Relaxed structures from a DFT study of these cases:
- HfCl4 adsorbed on bare Cu(100)
- the reaction HfCl4 → HfCl3* + Cl* on bare Cu(100)

They can include metastable forms and reference structures, such as a clean host or a free molecule. Learned potentials proposed many of the starting structures, and made any amorphous part.

A slab (Cl4Cu64Hf), relaxed in r2SCAN+rVV10 with the first 32 atoms held:
69
Lattice="10.07 0 0 0 10.07 0 0 0 25" pbc="T T F"
Cu 1.259 1.259 6
Cu 3.776 1.259 6
Cu 6.294 1.259 6
Cu 8.811 1.259 6
Cu 1.259 3.776 6
Cu 3.776 3.776 6
Cu 6.294 3.776 6
Cu 8.811 3.776 6
Cu 1.259 6.294 6
Cu 3.776 6.294 6
Cu 6.294 6.294 6
Cu 8.811 6.294 6
Cu 1.259 8.811 6
Cu 3.776 8.811 6
Cu 6.294 8.811 6
Cu 8.811 8.811 6
Cu 0 0 7.78
Cu 2.518 0 7.78
Cu 5.035 0 7.78
Cu 7.552 0 7.78
Cu 0 2.518 7.78
Cu 2.518 2.518 7.78
Cu 5.035 2.518 7.78
Cu 7.552 2.518 7.78
Cu 0 5.035 7.78
Cu 2.518 5.035 7.78
Cu 5.035 5.035 7.78
Cu 7.552 5.035 7.78
Cu 0 7.552 7.78
Cu 2.518 7.552 7.78
Cu 5.035 7.552 7.78
Cu 7.552 7.552 7.78
Cu 3.74 1.221 9.549
Cu 6.331 1.222 9.549
Cu 3.739 3.813 9.548
Cu 6.331 3.813 9.549
Cu 1.266 1.274 9.596
Cu 8.805 1.274 9.597
Cu 1.265 3.762 9.597
Cu 8.805 3.762 9.597
Cu 1.262 6.29 9.567
Cu 3.791 6.287 9.597
Cu 6.279 6.287 9.597
Cu 8.808 6.29 9.567
Cu 1.262 8.814 9.566
Cu 3.791 8.817 9.597
Cu 6.279 8.818 9.597
Cu 8.807 8.815 9.566
Cu 5.034 2.518 11.035
Cu 0.001 2.517 11.313
Cu 0.001 5.042 11.302
Cu 2.494 5.058 11.314
Cu 7.578 5.059 11.314
Cu -0.001 7.553 11.296
Cu 2.51 7.552 11.302
Cu 5.035 7.552 11.314
Cu 7.558 7.552 11.302
Cu 2.493 10.045 11.313
Cu 7.577 10.045 11.314
Cu 0 10.064 11.302
Cu 5.035 0.04 11.439
Cu 2.556 2.515 11.438
Cu 7.513 2.517 11.438
Cu 5.036 4.996 11.438
Hf 5.036 2.517 13.456
Cl 5.038 0.099 13.856
Cl 2.619 2.515 13.858
Cl 7.454 2.517 13.857
Cl 5.035 4.934 13.858

A slab (Cl4Cu64Hf), relaxed in r2SCAN+rVV10 with the first 32 atoms held:
69
Lattice="10.07 0 0 0 10.07 0 0 0 25" pbc="T T F"
Cu 1.259 1.259 6
Cu 3.776 1.259 6
Cu 6.294 1.259 6
Cu 8.811 1.259 6
Cu 1.259 3.776 6
Cu 3.776 3.776 6
Cu 6.294 3.776 6
Cu 8.811 3.776 6
Cu 1.259 6.294 6
Cu 3.776 6.294 6
Cu 6.294 6.294 6
Cu 8.811 6.294 6
Cu 1.259 8.811 6
Cu 3.776 8.811 6
Cu 6.294 8.811 6
Cu 8.811 8.811 6
Cu 0 0 7.78
Cu 2.518 0 7.78
Cu 5.035 0 7.78
Cu 7.552 0 7.78
Cu 0 2.518 7.78
Cu 2.518 2.518 7.78
Cu 5.035 2.518 7.78
Cu 7.552 2.518 7.78
Cu 0 5.035 7.78
Cu 2.518 5.035 7.78
Cu 5.035 5.035 7.78
Cu 7.552 5.035 7.78
Cu 0 7.552 7.78
Cu 2.518 7.552 7.78
Cu 5.035 7.552 7.78
Cu 7.552 7.552 7.78
Cu 1.253 1.257 9.571
Cu 3.779 1.26 9.584
Cu 6.279 1.255 9.555
Cu 8.809 1.261 9.556
Cu 1.253 3.776 9.577
Cu 3.794 3.77 9.603
Cu 6.271 3.799 9.621
Cu 8.814 3.791 9.555
Cu 1.258 6.292 9.572
Cu 3.796 6.274 9.588
Cu 6.3 6.276 9.604
Cu 8.81 6.291 9.584
Cu 1.258 8.812 9.562
Cu 3.778 8.812 9.573
Cu 6.294 8.817 9.578
Cu 8.813 8.817 9.571
Cu 7.563 0.027 11.312
Cu 10.067 0.003 11.311
Cu 2.478 2.518 11.297
Cu 7.556 2.514 11.281
Cu 10.043 2.508 11.312
Cu 0.037 5.031 11.328
Cu 2.505 5.035 11.305
Cu 2.523 7.547 11.296
Cu 0.015 7.569 11.294
Cu 5.035 7.565 11.305
Cu 7.552 7.592 11.298
Cu 5.039 10.034 11.33
Cu 2.501 10.054 11.294
Cu 5.043 2.485 11.373
Cu 7.586 5.027 11.375
Cu 5.018 5.052 11.447
Cl 4.799 1.763 13.63
Hf 6.658 3.41 13.595
Cl 8.294 5.275 13.635
Cl 4.939 5.118 13.86
Cl 7.857 2.21 15.186

A slab (Cl4Cu64Hf), relaxed in r2SCAN+rVV10 with the first 32 atoms held:
69
Lattice="10.07 0 0 0 10.07 0 0 0 25" pbc="T T F"
Cu 1.259 1.259 6
Cu 3.776 1.259 6
Cu 6.294 1.259 6
Cu 8.811 1.259 6
Cu 1.259 3.776 6
Cu 3.776 3.776 6
Cu 6.294 3.776 6
Cu 8.811 3.776 6
Cu 1.259 6.294 6
Cu 3.776 6.294 6
Cu 6.294 6.294 6
Cu 8.811 6.294 6
Cu 1.259 8.811 6
Cu 3.776 8.811 6
Cu 6.294 8.811 6
Cu 8.811 8.811 6
Cu 0 0 7.78
Cu 2.518 0 7.78
Cu 5.035 0 7.78
Cu 7.552 0 7.78
Cu 0 2.518 7.78
Cu 2.518 2.518 7.78
Cu 5.035 2.518 7.78
Cu 7.552 2.518 7.78
Cu 0 5.035 7.78
Cu 2.518 5.035 7.78
Cu 5.035 5.035 7.78
Cu 7.552 5.035 7.78
Cu 0 7.552 7.78
Cu 2.518 7.552 7.78
Cu 5.035 7.552 7.78
Cu 7.552 7.552 7.78
Cu 1.255 1.273 9.555
Cu 3.8 1.283 9.621
Cu 6.276 1.253 9.603
Cu 8.816 1.258 9.577
Cu 1.26 3.774 9.583
Cu 3.77 3.759 9.603
Cu 6.274 3.757 9.586
Cu 8.812 3.775 9.571
Cu 1.257 6.299 9.572
Cu 3.775 6.298 9.577
Cu 6.292 6.294 9.571
Cu 8.812 6.295 9.562
Cu 1.261 8.813 9.557
Cu 3.791 8.808 9.555
Cu 6.291 8.813 9.584
Cu 8.817 8.81 9.571
Cu 7.592 0 11.299
Cu 7.565 2.518 11.303
Cu 10.033 2.514 11.327
Cu 5.035 5.048 11.303
Cu 7.547 5.029 11.295
Cu 2.517 5.074 11.298
Cu 10.054 5.051 11.293
Cu 5.031 7.516 11.325
Cu 7.568 7.537 11.294
Cu 0.003 7.555 11.311
Cu 2.509 7.58 11.313
Cu 0.028 10.061 11.312
Cu 2.517 10.068 11.28
Cu 2.483 2.509 11.373
Cu 5.053 2.536 11.445
Cu 5.026 10.035 11.376
Hf 3.422 0.909 13.589
Cl 1.782 2.774 13.634
Cl 5.299 9.358 13.641
Cl 5.131 2.633 13.848
Cl 2.213 9.763 15.159

A slab (Cl4Cu64Hf), relaxed in r2SCAN+rVV10 with the first 32 atoms held:
69
Lattice="10.07 0 0 0 10.07 0 0 0 25" pbc="T T F"
Cu 1.259 1.259 6
Cu 3.776 1.259 6
Cu 6.294 1.259 6
Cu 8.811 1.259 6
Cu 1.259 3.776 6
Cu 3.776 3.776 6
Cu 6.294 3.776 6
Cu 8.811 3.776 6
Cu 1.259 6.294 6
Cu 3.776 6.294 6
Cu 6.294 6.294 6
Cu 8.811 6.294 6
Cu 1.259 8.811 6
Cu 3.776 8.811 6
Cu 6.294 8.811 6
Cu 8.811 8.811 6
Cu 0 0 7.78
Cu 2.518 0 7.78
Cu 5.035 0 7.78
Cu 7.552 0 7.78
Cu 0 2.518 7.78
Cu 2.518 2.518 7.78
Cu 5.035 2.518 7.78
Cu 7.552 2.518 7.78
Cu 0 5.035 7.78
Cu 2.518 5.035 7.78
Cu 5.035 5.035 7.78
Cu 7.552 5.035 7.78
Cu 0 7.552 7.78
Cu 2.518 7.552 7.78
Cu 5.035 7.552 7.78
Cu 7.552 7.552 7.78
Cu 1.223 6.293 9.543
Cu 3.812 6.294 9.543
Cu 1.266 1.259 9.583
Cu 3.769 1.259 9.584
Cu 6.293 1.259 9.569
Cu 8.811 1.259 9.568
Cu 1.242 3.775 9.574
Cu 3.793 3.775 9.574
Cu 6.278 3.788 9.589
Cu 8.827 3.788 9.589
Cu 6.283 6.294 9.598
Cu 8.822 6.294 9.598
Cu 1.242 8.812 9.573
Cu 3.793 8.812 9.573
Cu 6.278 8.8 9.589
Cu 8.827 8.8 9.589
Cu 2.518 5.052 11.224
Cu 2.518 7.535 11.224
Cu 5.038 0.018 11.316
Cu 7.553 0.004 11.302
Cu 10.067 0.018 11.315
Cu 2.517 2.54 11.319
Cu 5.038 2.501 11.316
Cu 7.553 2.514 11.303
Cu 10.067 2.5 11.316
Cu 7.552 5.017 11.288
Cu 7.552 7.571 11.287
Cu 2.517 10.047 11.319
Cu 0.019 4.998 11.407
Cu 5.016 4.999 11.405
Cu 0.019 7.59 11.406
Cu 5.016 7.59 11.407
Cl 0.004 6.293 13.508
Cl 5.037 6.298 13.514
Hf 2.523 6.297 13.637
Cl 2.521 4.312 14.854
Cl 2.518 8.284 14.851

A slab (Cl4Cu64Hf), relaxed in r2SCAN+rVV10 with the first 32 atoms held:
69
Lattice="10.07 0 0 0 10.07 0 0 0 25" pbc="T T F"
Cu 1.259 1.259 6
Cu 3.776 1.259 6
Cu 6.294 1.259 6
Cu 8.811 1.259 6
Cu 1.259 3.776 6
Cu 3.776 3.776 6
Cu 6.294 3.776 6
Cu 8.811 3.776 6
Cu 1.259 6.294 6
Cu 3.776 6.294 6
Cu 6.294 6.294 6
Cu 8.811 6.294 6
Cu 1.259 8.811 6
Cu 3.776 8.811 6
Cu 6.294 8.811 6
Cu 8.811 8.811 6
Cu 0 0 7.78
Cu 2.518 0 7.78
Cu 5.035 0 7.78
Cu 7.552 0 7.78
Cu 0 2.518 7.78
Cu 2.518 2.518 7.78
Cu 5.035 2.518 7.78
Cu 7.552 2.518 7.78
Cu 0 5.035 7.78
Cu 2.518 5.035 7.78
Cu 5.035 5.035 7.78
Cu 7.552 5.035 7.78
Cu 0 7.552 7.78
Cu 2.518 7.552 7.78
Cu 5.035 7.552 7.78
Cu 7.552 7.552 7.78
Cu 1.265 1.257 9.571
Cu 3.78 1.263 9.557
Cu 6.308 1.256 9.555
Cu 8.809 1.26 9.583
Cu 1.264 3.775 9.577
Cu 3.774 3.792 9.556
Cu 6.317 3.8 9.622
Cu 8.792 3.768 9.604
Cu 1.258 6.293 9.572
Cu 3.777 6.292 9.585
Cu 6.286 6.276 9.602
Cu 8.791 6.273 9.586
Cu 1.261 8.812 9.561
Cu 3.774 8.818 9.571
Cu 6.292 8.817 9.576
Cu 8.81 8.811 9.571
Cu 2.52 0.003 11.31
Cu 5.026 0.03 11.312
Cu 0.04 2.517 11.298
Cu 2.546 2.508 11.311
Cu 5.036 2.517 11.283
Cu 0.01 5.035 11.304
Cu 2.478 5.031 11.326
Cu 10.064 7.548 11.294
Cu 2.501 7.569 11.294
Cu 5.035 7.595 11.297
Cu 7.552 7.561 11.302
Cu 7.548 10.03 11.325
Cu 0.015 10.056 11.293
Cu 7.547 2.477 11.377
Cu 5 5.03 11.375
Cu 7.568 5.048 11.444
Cl 7.808 1.799 13.647
Hf 5.933 3.418 13.596
Cl 4.287 5.278 13.629
Cl 7.636 5.149 13.85
Cl 4.733 2.216 15.184

A slab (Cl4Cu64Hf), relaxed in r2SCAN+rVV10 with the first 32 atoms held:
69
Lattice="10.07 0 0 0 10.07 0 0 0 25" pbc="T T F"
Cu 1.259 1.259 6
Cu 3.776 1.259 6
Cu 6.294 1.259 6
Cu 8.811 1.259 6
Cu 1.259 3.776 6
Cu 3.776 3.776 6
Cu 6.294 3.776 6
Cu 8.811 3.776 6
Cu 1.259 6.294 6
Cu 3.776 6.294 6
Cu 6.294 6.294 6
Cu 8.811 6.294 6
Cu 1.259 8.811 6
Cu 3.776 8.811 6
Cu 6.294 8.811 6
Cu 8.811 8.811 6
Cu 0 0 7.78
Cu 2.518 0 7.78
Cu 5.035 0 7.78
Cu 7.552 0 7.78
Cu 0 2.518 7.78
Cu 2.518 2.518 7.78
Cu 5.035 2.518 7.78
Cu 7.552 2.518 7.78
Cu 0 5.035 7.78
Cu 2.518 5.035 7.78
Cu 5.035 5.035 7.78
Cu 7.552 5.035 7.78
Cu 0 7.552 7.78
Cu 2.518 7.552 7.78
Cu 5.035 7.552 7.78
Cu 7.552 7.552 7.78
Cu 8.795 1.3 9.538
Cu 8.797 8.775 9.539
Cu 1.293 1.279 9.565
Cu 3.759 1.253 9.614
Cu 6.29 1.257 9.576
Cu 1.248 3.763 9.594
Cu 3.758 3.755 9.587
Cu 6.291 3.776 9.569
Cu 8.82 3.771 9.597
Cu 1.241 6.305 9.594
Cu 3.779 6.294 9.563
Cu 6.302 6.293 9.571
Cu 8.822 6.308 9.6
Cu 1.283 8.789 9.566
Cu 3.781 8.82 9.582
Cu 6.303 8.82 9.585
Cu 10.041 0.004 11.114
Cu 5.079 0.002 11.311
Cu 7.606 0.015 11.337
Cu 5.035 2.521 11.314
Cu 7.518 2.523 11.319
Cu 2.527 5.045 11.29
Cu 5.032 5.033 11.3
Cu 7.546 5.035 11.307
Cu 10.064 5.045 11.302
Cu 2.547 7.514 11.307
Cu 5.044 7.546 11.3
Cu 7.535 7.559 11.316
Cu 2.521 2.535 11.396
Cu 10.015 2.483 11.407
Cu 2.517 10.03 11.395
Cu 0.003 7.594 11.45
Hf 0.354 0.04 13.548
Cl 1.004 2.508 13.544
Cl 0.045 7.698 13.843
Cl 2.752 9.764 13.809
Cl 8.501 0.574 14.772

A slab (Cl4Cu64Hf), relaxed in r2SCAN+rVV10 with the first 32 atoms held:
69
Lattice="10.07 0 0 0 10.07 0 0 0 25" pbc="T T F"
Cu 1.259 1.259 6
Cu 3.776 1.259 6
Cu 6.294 1.259 6
Cu 8.811 1.259 6
Cu 1.259 3.776 6
Cu 3.776 3.776 6
Cu 6.294 3.776 6
Cu 8.811 3.776 6
Cu 1.259 6.294 6
Cu 3.776 6.294 6
Cu 6.294 6.294 6
Cu 8.811 6.294 6
Cu 1.259 8.811 6
Cu 3.776 8.811 6
Cu 6.294 8.811 6
Cu 8.811 8.811 6
Cu 0 0 7.78
Cu 2.518 0 7.78
Cu 5.035 0 7.78
Cu 7.552 0 7.78
Cu 0 2.518 7.78
Cu 2.518 2.518 7.78
Cu 5.035 2.518 7.78
Cu 7.552 2.518 7.78
Cu 0 5.035 7.78
Cu 2.518 5.035 7.78
Cu 5.035 5.035 7.78
Cu 7.552 5.035 7.78
Cu 0 7.552 7.78
Cu 2.518 7.552 7.78
Cu 5.035 7.552 7.78
Cu 7.552 7.552 7.78
Cu 1.241 1.284 9.547
Cu 1.261 8.797 9.533
Cu 3.8 1.241 9.567
Cu 6.291 1.242 9.592
Cu 8.803 1.257 9.607
Cu 1.25 3.769 9.601
Cu 3.766 3.775 9.565
Cu 6.293 3.776 9.56
Cu 8.831 3.766 9.584
Cu 1.265 6.286 9.573
Cu 3.789 6.312 9.597
Cu 6.291 6.311 9.582
Cu 8.8 6.311 9.592
Cu 3.794 8.808 9.579
Cu 6.29 8.814 9.563
Cu 8.796 8.811 9.579
Cu 2.537 2.476 11.307
Cu 5.029 2.537 11.306
Cu 7.528 2.539 11.301
Cu 2.526 5.03 11.309
Cu 5.04 5.02 11.301
Cu 7.548 5.022 11.292
Cu 10.065 5.063 11.309
Cu 0.023 7.562 11.312
Cu 2.503 7.572 11.315
Cu 0.038 10.051 11.283
Cu 2.49 10.069 11.281
Cu 4.977 0.032 11.384
Cu 7.593 0.036 11.368
Cu 0.002 2.502 11.429
Cu 5.007 7.522 11.374
Cu 7.585 7.52 11.366
Cl 6.324 8.835 12.995
Hf 1.412 0.932 13.524
Cl 0.005 2.808 13.927
Cl 0.335 9.183 14.499
Cl 3.385 1.285 14.696
